Computed properties of KNaCa2F2Br4 (Amm2)

This crystal was derived from KCaClBr2 (Cmcm; itself a constructed crystal) by replacing 50% of the K by Na in an ordered pattern, then replacing Cl by F.

How was it computed?
The geometry is from r2SCAN (our DFT code, 500 eV cutoff) under symmetry constraints. Single-point runs followed with the hybrid HSE06 (our DFT code). Values from PBEsol (our DFT code) follow a separate relaxation.

Computing times, on virtual CPUs of a shared AMD EPYC server
Method | k-points | One run
r2SCAN (our DFT code) | 7×7×3 | 83 s on 1 CPU
PBEsol (our DFT code) | 7×7×3 | 48 s on 1 CPU
r2SCAN+D4 (our DFT code) | 7×7×3 | 49 s on 1 CPU
HSE06 (our DFT code) | 4×4×2 | 88 s on 1 CPU
HSE06+BSE (VASP) | 6×6×2 | not given
One run is the wall time to compute the 10-atom cell from scratch, at fixed geometry with those k-points, plus any analysis of its bands, orbitals and charges, which differs between methods. The time of a method with +BSE in its name includes its semilocal bands and screening, but not the run whose gap it borrows.

An atom moved by 1.8 Å as the cell relaxed, so its bonds may not be those that it was built with. The cell's proportions changed by 30% as it relaxed. The formation energy's elemental references include the Br2 molecule.

Where are the atoms?
The crystal is orthorhombic (Amm2). Its primitive cell in JSON:
{"lattice_angstrom": [[2.1201, -7.5479, 0.0], [2.1201, 7.5479, 0.0], [0.0, 0.0, 8.5468]], "species": ["F", "F", "Na", "K", "Ca", "Ca", "Br", "Br", "Br", "Br"], "fractional": [[0.9633, 0.0367, 0.25], [0.0256, 0.9744, 0.75], [0.8075, 0.1925, 0.25], [0.204, 0.796, 0.75], [0.0001, 0.9999, 0.0024], [0.0001, 0.9999, 0.4976], [0.6358, 0.3642, 0.4755], [0.3639, 0.6361, 0.501], [0.3639, 0.6361, 0.999], [0.6358, 0.3642, 0.0245]]}

What does the calculation predict?
Band gap (eV): r2SCAN gives 5.21, HSE06 gives 5.76, PBEsol gives 4.50
Formation energy (eV/atom): r2SCAN gives −2.726, PBEsol gives −2.489
Volume per atom (Å³): r2SCAN gives 27.35, PBEsol gives 26.72
Mean static permittivity: r2SCAN gives 6.4, PBEsol gives 6.9

In r2SCAN the valence edge is mainly Br p. Excitons were added by the Bethe-Salpeter equation (HSE06+BSE, in VASP), on PBEsol bands moved rigidly to the gap of HSE06. In tests, such excitons' binding energies lay up to 35% above those of published calculations. The ions are held still. In a polar crystal their screening weakens the real binding, at times severalfold if it is well under 1 eV. The equation's k-mesh and limited bands can put its refractive index 5% off, or 10% near the absorption edge. HSE06's gap is often 1 to 3 eV too narrow in a wide-gap crystal, and about 1 eV in a thin film, which puts the excitons too low by as much, and an index up to 15% too high. In HSE06+BSE, the lowest direct exciton's binding energy is 0.87 eV, the lowest bright exciton's energy is 4.90 eV and the mean refractive index at 589 nm is 1.81. The binding energy counts from the smallest direct gap, and that exciton is bright.

What is known of its stability?
At 0 K, r2SCAN finds no imaginary vibration at the zone centre.